Relaxed structures from a DFT study of these cases:
- the etch step (*Si)2SiF2 + H2O2(g) → (*Si)SiF2(OH) + *Si(OH) (H2O2 breaking the Si-Si back bond; once the site has reacted with 1 HF) on Si(100)-(2×1), with one H on each dimer atom
- the etch step H2O2(g) → H2O (near the surface, with no covalent bond to it) + O (on its neighbour Si and the site's own Si), with the surface's Si-Si (the named bond) parted (the first reaction of H2O2 near the Si-Si back bond of (*Si)2SiF2; once the site has reacted with 1 HF) on Si(100)-(2×1), with one H on each dimer atom

They can include metastable forms and reference structures, such as a clean host or a free molecule. Learned potentials proposed many of the starting structures, and made any amorphous part.

A slab (F2H26O2Si56), relaxed in r2SCAN+rVV10 with the first 32 atoms held:
86
Lattice="10.8715 0 0 0 10.8715 0 0 0 22.5" pbc="T T F"
H 0.806 0.806 6.005
H 6.239 0.804 6
H 1.912 1.912 6.005
H 7.35 1.914 6
H 3.524 3.524 6.005
H 8.957 3.522 6
H 4.63 4.63 6.005
H 10.068 4.632 6
H 0.804 6.239 6
H 6.242 6.242 6.005
H 7.348 7.348 6.005
H 1.914 7.35 6
H 3.522 8.957 6
H 8.959 8.959 6.005
H 4.632 10.068 6
H 10.066 10.066 6.005
Si 0 0 6.928
Si 5.436 0 6.928
Si 2.718 2.718 6.928
Si 8.154 2.718 6.928
Si 0 5.436 6.928
Si 5.436 5.436 6.928
Si 2.718 8.154 6.928
Si 8.154 8.154 6.928
Si 4.077 1.359 8.287
Si 9.513 1.359 8.287
Si 1.359 4.077 8.287
Si 6.795 4.077 8.287
Si 4.077 6.795 8.287
Si 9.513 6.795 8.287
Si 1.359 9.513 8.287
Si 6.795 9.513 8.287
Si 8.129 0.027 9.641
Si 0.008 2.721 9.636
Si 5.456 2.699 9.65
Si 8.134 5.43 9.621
Si 2.7 5.459 9.647
Si 0.035 8.127 9.637
Si 5.416 8.157 9.647
Si 2.737 10.867 9.669
Si 4.093 4.1 10.938
Si 9.536 9.524 10.895
Si 1.41 1.42 11.001
Si 9.454 4.038 10.965
Si 6.767 6.771 10.968
Si 6.781 1.352 11.084
Si 1.363 6.788 11.085
Si 4.066 9.478 11.068
Si 8.16 8.175 12.198
Si 0.032 10.869 12.227
Si 5.418 5.398 12.338
Si 10.744 5.411 12.326
Si 8.184 2.713 12.444
Si 2.776 2.835 12.369
Si 2.747 8.12 12.517
Si 5.406 10.845 12.451
Si 9.599 1.263 13.7
Si 1.192 4.03 13.683
Si 9.424 6.867 13.668
Si 6.899 9.462 13.685
Si 1.313 9.589 13.723
Si 4.041 1.414 13.768
Si 6.803 4.129 13.753
Si 4.199 6.737 13.835
H 1.117 6.135 14.645
O 1.657 5.335 14.725
Si 6.025 7.709 14.941
Si 10.385 8.641 14.904
Si 8.687 10.346 14.912
Si 2.209 0.517 14.964
Si 0.475 2.192 14.954
Si 5.736 2.462 15.018
Si 7.684 5.965 14.96
H 6.781 1.413 15.195
Si 3.34 5.563 15.719
O 3.068 3.939 15.917
H 0.067 2.586 16.332
H 8.118 5.609 16.34
H 5.68 8.146 16.321
H 10.747 8.228 16.292
H 8.334 10.691 16.319
H 2.56 0.141 16.365
H 5.39 2.855 16.414
H 3.763 3.512 16.43
F 4.755 5.586 16.555
F 2.512 6.561 16.658

A slab (F2H26O2Si56), relaxed in r2SCAN+rVV10 with the first 32 atoms held:
86
Lattice="10.8715 0 0 0 10.8715 0 0 0 25" pbc="T T F"
H 0.806 0.806 6.005
H 6.239 0.804 6
H 1.912 1.912 6.005
H 7.35 1.914 6
H 3.524 3.524 6.005
H 8.957 3.522 6
H 4.63 4.63 6.005
H 10.068 4.632 6
H 0.804 6.239 6
H 6.242 6.242 6.005
H 7.348 7.348 6.005
H 1.914 7.35 6
H 3.522 8.957 6
H 8.959 8.959 6.005
H 4.632 10.068 6
H 10.066 10.066 6.005
Si 0 0 6.928
Si 5.436 0 6.928
Si 2.718 2.718 6.928
Si 8.154 2.718 6.928
Si 0 5.436 6.928
Si 5.436 5.436 6.928
Si 2.718 8.154 6.928
Si 8.154 8.154 6.928
Si 4.077 1.359 8.287
Si 9.513 1.359 8.287
Si 1.359 4.077 8.287
Si 6.795 4.077 8.287
Si 4.077 6.795 8.287
Si 9.513 6.795 8.287
Si 1.359 9.513 8.287
Si 6.795 9.513 8.287
Si 8.131 0.022 9.641
Si 5.46 2.692 9.646
Si 10.868 2.737 9.644
Si 8.161 5.42 9.641
Si 2.692 5.46 9.645
Si 0.023 8.128 9.642
Si 5.421 8.157 9.644
Si 2.733 10.869 9.643
Si 4.072 4.076 10.918
Si 9.512 9.509 10.914
Si 1.388 1.391 10.962
Si 9.515 4.082 11.042
Si 6.776 6.769 10.96
Si 4.074 9.512 11.037
Si 6.797 1.356 11.083
Si 1.355 6.792 11.086
Si 0.005 0.004 12.219
Si 8.151 8.149 12.239
Si 2.756 2.766 12.311
Si 5.406 5.387 12.289
Si 8.185 2.732 12.446
Si 2.721 8.182 12.447
Si 5.42 10.844 12.447
Si 10.838 5.433 12.466
Si 9.591 1.285 13.699
Si 4.032 1.395 13.736
Si 6.759 4.118 13.735
Si 4.151 6.769 13.712
Si 9.436 6.877 13.74
Si 6.861 9.439 13.713
Si 1.28 9.593 13.708
Si 1.364 4.009 13.756
Si 2.219 0.488 14.943
Si 7.642 5.944 14.947
Si 10.35 8.697 14.928
Si 8.648 10.381 14.915
Si 0.498 2.173 14.961
Si 2.635 5.534 15.004
Si 5.946 7.659 14.956
Si 5.571 2.581 15.06
H 6.582 1.576 15.505
F 1.654 6.658 15.622
H 2.579 0.097 16.337
H 4.979 3.178 16.279
F 3.302 4.881 16.294
H 5.566 8.033 16.348
H 10.694 8.417 16.348
H 8.292 10.749 16.315
H 0.102 2.485 16.361
H 8.004 5.575 16.351
H 9.814 4.705 16.644
O 10.732 4.794 16.946
H 0.339 6.593 17.151
O 10.636 6.033 17.694

A slab (F2H26O2Si56), relaxed in r2SCAN+rVV10 with the first 32 atoms held:
86
Lattice="10.8715 0 0 0 10.8715 0 0 0 25" pbc="T T F"
H 0.806 0.806 6.005
H 6.239 0.804 6
H 1.912 1.912 6.005
H 7.35 1.914 6
H 3.524 3.524 6.005
H 8.957 3.522 6
H 4.63 4.63 6.005
H 10.068 4.632 6
H 0.804 6.239 6
H 6.242 6.242 6.005
H 7.348 7.348 6.005
H 1.914 7.35 6
H 3.522 8.957 6
H 8.959 8.959 6.005
H 4.632 10.068 6
H 10.066 10.066 6.005
Si 0 0 6.928
Si 5.436 0 6.928
Si 2.718 2.718 6.928
Si 8.154 2.718 6.928
Si 0 5.436 6.928
Si 5.436 5.436 6.928
Si 2.718 8.154 6.928
Si 8.154 8.154 6.928
Si 4.077 1.359 8.287
Si 9.513 1.359 8.287
Si 1.359 4.077 8.287
Si 6.795 4.077 8.287
Si 4.077 6.795 8.287
Si 9.513 6.795 8.287
Si 1.359 9.513 8.287
Si 6.795 9.513 8.287
Si 8.13 0.024 9.642
Si 5.461 2.695 9.646
Si 10.869 2.733 9.643
Si 8.154 5.421 9.642
Si 2.693 5.462 9.645
Si 0.025 8.132 9.641
Si 5.419 8.156 9.646
Si 2.736 10.86 9.642
Si 4.079 4.083 10.919
Si 9.515 9.514 10.912
Si 1.387 1.377 10.955
Si 9.509 4.079 11.033
Si 6.766 6.767 10.967
Si 4.075 9.507 11.047
Si 6.795 1.358 11.085
Si 1.36 6.8 11.084
Si 0.004 0.005 12.232
Si 8.153 8.151 12.225
Si 2.77 2.745 12.286
Si 5.39 5.398 12.316
Si 8.18 2.735 12.447
Si 10.834 5.437 12.439
Si 2.722 8.182 12.47
Si 5.421 10.843 12.452
Si 9.585 1.291 13.709
Si 4.033 1.397 13.743
Si 1.369 4 13.687
Si 6.763 4.126 13.741
Si 9.435 6.874 13.717
Si 6.869 9.434 13.703
Si 1.284 9.602 13.728
Si 4.143 6.779 13.768
Si 0.495 2.207 14.943
Si 10.347 8.679 14.924
Si 8.651 10.374 14.917
Si 2.211 0.514 14.96
Si 2.624 5.473 14.995
Si 7.659 5.946 14.951
Si 5.97 7.668 14.972
Si 5.598 2.563 15.056
H 6.617 1.542 15.442
F 1.528 6.463 15.656
F 3.253 4.698 16.241
H 0.113 2.601 16.33
H 5.05 3.12 16.314
H 8.053 5.58 16.344
H 10.681 8.344 16.341
H 8.29 10.731 16.319
H 2.564 0.147 16.36
H 5.649 8.086 16.361
H 2.001 8.112 16.712
O 2.685 8.459 17.308
O 3.518 7.287 17.469
H 3.131 6.877 18.255

A slab (F2H26O2Si56), relaxed in r2SCAN+rVV10 with the first 32 atoms held:
86
Lattice="10.8715 0 0 0 10.8715 0 0 0 25" pbc="T T F"
H 0.806 0.806 6.005
H 6.239 0.804 6
H 1.912 1.912 6.005
H 7.35 1.914 6
H 3.524 3.524 6.005
H 8.957 3.522 6
H 4.63 4.63 6.005
H 10.068 4.632 6
H 0.804 6.239 6
H 6.242 6.242 6.005
H 7.348 7.348 6.005
H 1.914 7.35 6
H 3.522 8.957 6
H 8.959 8.959 6.005
H 4.632 10.068 6
H 10.066 10.066 6.005
Si 0 0 6.928
Si 5.436 0 6.928
Si 2.718 2.718 6.928
Si 8.154 2.718 6.928
Si 0 5.436 6.928
Si 5.436 5.436 6.928
Si 2.718 8.154 6.928
Si 8.154 8.154 6.928
Si 4.077 1.359 8.287
Si 9.513 1.359 8.287
Si 1.359 4.077 8.287
Si 6.795 4.077 8.287
Si 4.077 6.795 8.287
Si 9.513 6.795 8.287
Si 1.359 9.513 8.287
Si 6.795 9.513 8.287
Si 8.131 0.022 9.642
Si 5.462 2.693 9.644
Si 10.868 2.734 9.643
Si 8.155 5.422 9.643
Si 2.693 5.464 9.644
Si 0.024 8.133 9.642
Si 5.419 8.157 9.646
Si 2.736 10.861 9.641
Si 4.08 4.082 10.914
Si 9.512 9.512 10.917
Si 1.384 1.374 10.955
Si 9.512 4.081 11.035
Si 6.766 6.767 10.967
Si 4.074 9.51 11.045
Si 6.794 1.354 11.084
Si 1.363 6.805 11.085
Si 0.004 0.001 12.237
Si 8.15 8.149 12.232
Si 2.769 2.743 12.278
Si 5.387 5.397 12.311
Si 8.178 2.733 12.442
Si 10.84 5.441 12.44
Si 2.724 8.189 12.472
Si 5.424 10.837 12.455
Si 9.578 1.289 13.706
Si 4.036 1.399 13.736
Si 1.379 4 13.684
Si 6.762 4.123 13.733
Si 9.439 6.875 13.72
Si 6.865 9.427 13.718
Si 1.281 9.597 13.742
Si 4.145 6.785 13.759
Si 2.194 0.535 14.936
Si 0.482 2.221 14.933
Si 7.666 5.935 14.946
Si 10.346 8.678 14.939
Si 8.65 10.374 14.922
Si 2.613 5.498 14.984
Si 5.971 7.647 14.981
Si 5.578 2.584 15.058
H 6.578 1.569 15.503
F 1.481 6.462 15.617
H 0.115 2.607 16.327
H 4.985 3.175 16.28
F 3.267 4.828 16.277
H 8.057 5.561 16.337
H 8.29 10.74 16.323
H 2.521 0.255 16.369
H 5.656 8.027 16.382
H 10.674 8.345 16.355
O 3.019 8.41 16.498
H 2.206 8.036 16.866
H 3.379 9.998 17.437
O 3.589 9.074 17.65

A slab (F2H26O2Si56), relaxed in r2SCAN+rVV10 with the first 32 atoms held:
86
Lattice="10.8715 0 0 0 10.8715 0 0 0 25" pbc="T T F"
H 0.806 0.806 6.005
H 6.239 0.804 6
H 1.912 1.912 6.005
H 7.35 1.914 6
H 3.524 3.524 6.005
H 8.957 3.522 6
H 4.63 4.63 6.005
H 10.068 4.632 6
H 0.804 6.239 6
H 6.242 6.242 6.005
H 7.348 7.348 6.005
H 1.914 7.35 6
H 3.522 8.957 6
H 8.959 8.959 6.005
H 4.632 10.068 6
H 10.066 10.066 6.005
Si 0 0 6.928
Si 5.436 0 6.928
Si 2.718 2.718 6.928
Si 8.154 2.718 6.928
Si 0 5.436 6.928
Si 5.436 5.436 6.928
Si 2.718 8.154 6.928
Si 8.154 8.154 6.928
Si 4.077 1.359 8.287
Si 9.513 1.359 8.287
Si 1.359 4.077 8.287
Si 6.795 4.077 8.287
Si 4.077 6.795 8.287
Si 9.513 6.795 8.287
Si 1.359 9.513 8.287
Si 6.795 9.513 8.287
Si 8.132 0.023 9.642
Si 5.461 2.694 9.646
Si 10.869 2.732 9.644
Si 8.156 5.421 9.643
Si 2.694 5.463 9.644
Si 0.025 8.131 9.643
Si 5.415 8.159 9.644
Si 2.733 10.864 9.642
Si 4.076 4.081 10.917
Si 9.518 9.515 10.915
Si 1.384 1.376 10.962
Si 9.515 4.079 11.035
Si 6.762 6.766 10.96
Si 4.07 9.511 11.043
Si 6.795 1.354 11.083
Si 1.365 6.802 11.086
Si 8.147 8.15 12.217
Si 0.008 10.87 12.246
Si 2.768 2.747 12.29
Si 5.387 5.397 12.309
Si 8.182 2.73 12.442
Si 10.847 5.434 12.443
Si 5.416 10.844 12.45
Si 2.718 8.195 12.472
Si 9.587 1.295 13.711
Si 4.026 1.392 13.741
Si 1.381 3.999 13.709
Si 6.758 4.115 13.728
Si 9.436 6.874 13.698
Si 6.868 9.439 13.699
Si 4.143 6.791 13.754
Si 1.282 9.598 13.758
Si 7.675 5.925 14.927
Si 5.993 7.644 14.945
Si 10.324 8.675 14.925
Si 8.644 10.38 14.913
Si 2.214 0.513 14.978
Si 0.496 2.205 14.954
Si 2.614 5.52 14.996
Si 5.568 2.584 15.055
H 6.573 1.581 15.517
F 1.486 6.498 15.619
H 0.108 2.601 16.339
H 4.969 3.192 16.267
F 3.273 4.889 16.308
H 8.06 5.571 16.326
H 10.573 8.311 16.347
H 8.275 10.732 16.315
H 2.577 0.178 16.379
H 5.733 8.024 16.363
O 3.353 8.412 16.718
H 1.579 7.895 17.043
H 3.92 7.998 17.383
O 2.123 8.576 17.469

A slab (F2H26O2Si56), relaxed in r2SCAN+rVV10 with the first 32 atoms held:
86
Lattice="10.8715 0 0 0 10.8715 0 0 0 22.5" pbc="T T F"
H 0.806 0.806 6.005
H 6.239 0.804 6
H 1.912 1.912 6.005
H 7.35 1.914 6
H 3.524 3.524 6.005
H 8.957 3.522 6
H 4.63 4.63 6.005
H 10.068 4.632 6
H 0.804 6.239 6
H 6.242 6.242 6.005
H 7.348 7.348 6.005
H 1.914 7.35 6
H 3.522 8.957 6
H 8.959 8.959 6.005
H 4.632 10.068 6
H 10.066 10.066 6.005
Si 0 0 6.928
Si 5.436 0 6.928
Si 2.718 2.718 6.928
Si 8.154 2.718 6.928
Si 0 5.436 6.928
Si 5.436 5.436 6.928
Si 2.718 8.154 6.928
Si 8.154 8.154 6.928
Si 4.077 1.359 8.287
Si 9.513 1.359 8.287
Si 1.359 4.077 8.287
Si 6.795 4.077 8.287
Si 4.077 6.795 8.287
Si 9.513 6.795 8.287
Si 1.359 9.513 8.287
Si 6.795 9.513 8.287
Si 8.13 0.023 9.639
Si 5.458 2.701 9.643
Si 10.859 2.741 9.642
Si 2.693 5.461 9.646
Si 0.03 8.122 9.643
Si 5.421 8.154 9.646
Si 2.736 10.859 9.621
Si 8.16 5.422 9.666
Si 1.356 1.343 10.919
Si 4.066 4.075 10.924
Si 9.503 9.495 10.901
Si 6.738 6.752 10.988
Si 4.08 9.529 11.022
Si 6.801 1.372 11.075
Si 9.549 4.098 11.077
Si 1.381 6.806 11.097
Si 2.744 2.687 12.231
Si 8.151 8.135 12.224
Si 10.855 10.859 12.219
Si 8.172 2.753 12.448
Si 5.335 5.4 12.354
Si 2.733 8.229 12.444
Si 5.436 10.848 12.436
Si 0.03 5.451 12.52
Si 9.558 1.277 13.681
Si 4.012 1.37 13.713
Si 1.385 3.875 13.706
Si 6.746 4.136 13.746
Si 9.439 6.887 13.737
Si 6.897 9.463 13.687
Si 1.26 9.591 13.718
Si 4.139 6.877 13.766
O 2.527 4.533 14.821
Si 0.454 2.132 14.942
Si 7.653 5.958 14.949
Si 6 7.71 14.929
Si 8.648 10.391 14.914
Si 2.202 0.473 14.952
Si 5.463 2.659 15.044
Si 10.336 8.694 14.953
H 3.057 3.893 15.324
F 1.157 6.387 15.435
Si 2.764 6.373 15.594
H 6.355 1.725 15.789
H 4.691 3.409 16.083
F 2.849 7.896 16.202
H 2.579 0.098 16.344
H 0.085 2.578 16.319
H 5.649 8.088 16.328
H 8.253 10.788 16.297
H 8.021 5.598 16.35
H 10.663 8.392 16.371
O 3.339 5.537 16.889
H 3.635 6.106 17.604

A slab (F2H26O2Si56), relaxed in r2SCAN+rVV10 with the first 32 atoms held:
86
Lattice="10.8715 0 0 0 10.8715 0 0 0 22.5" pbc="T T F"
H 0.806 0.806 6.005
H 6.239 0.804 6
H 1.912 1.912 6.005
H 7.35 1.914 6
H 3.524 3.524 6.005
H 8.957 3.522 6
H 4.63 4.63 6.005
H 10.068 4.632 6
H 0.804 6.239 6
H 6.242 6.242 6.005
H 7.348 7.348 6.005
H 1.914 7.35 6
H 3.522 8.957 6
H 8.959 8.959 6.005
H 4.632 10.068 6
H 10.066 10.066 6.005
Si 0 0 6.928
Si 5.436 0 6.928
Si 2.718 2.718 6.928
Si 8.154 2.718 6.928
Si 0 5.436 6.928
Si 5.436 5.436 6.928
Si 2.718 8.154 6.928
Si 8.154 8.154 6.928
Si 4.077 1.359 8.287
Si 9.513 1.359 8.287
Si 1.359 4.077 8.287
Si 6.795 4.077 8.287
Si 4.077 6.795 8.287
Si 9.513 6.795 8.287
Si 1.359 9.513 8.287
Si 6.795 9.513 8.287
Si 8.129 0.024 9.639
Si 5.456 2.704 9.646
Si 10.858 2.743 9.64
Si 2.694 5.46 9.647
Si 0.031 8.123 9.643
Si 5.423 8.152 9.645
Si 2.738 10.855 9.618
Si 8.16 5.422 9.668
Si 1.355 1.34 10.908
Si 4.064 4.076 10.931
Si 9.501 9.494 10.9
Si 6.733 6.749 10.991
Si 4.082 9.526 11.02
Si 6.802 1.375 11.075
Si 9.554 4.101 11.079
Si 1.382 6.807 11.097
Si 2.735 2.68 12.224
Si 8.15 8.132 12.221
Si 10.851 10.865 12.213
Si 8.173 2.759 12.448
Si 5.324 5.409 12.366
Si 2.736 8.225 12.444
Si 5.437 10.847 12.43
Si 0.04 5.45 12.526
Si 9.565 1.29 13.681
Si 4.012 1.367 13.704
Si 1.395 3.876 13.713
Si 6.746 4.142 13.748
Si 9.438 6.878 13.733
Si 6.892 9.458 13.682
Si 1.27 9.602 13.703
Si 4.123 6.882 13.791
O 2.6 4.507 14.769
Si 5.995 7.717 14.943
Si 10.32 8.72 14.903
Si 8.633 10.41 14.906
Si 2.205 0.477 14.954
Si 0.459 2.14 14.954
Si 5.477 2.644 15.036
Si 7.649 5.965 14.957
H 3.148 3.85 15.23
Si 2.787 6.332 15.65
O 1.151 6.144 15.744
H 6.371 1.698 15.761
H 4.707 3.373 16.091
H 0.721 6.887 16.185
H 2.584 0.085 16.341
H 0.084 2.57 16.332
F 2.862 7.842 16.279
H 5.66 8.109 16.34
H 10.659 8.413 16.331
H 8.263 10.78 16.302
H 8.029 5.603 16.355
F 3.598 5.545 16.786
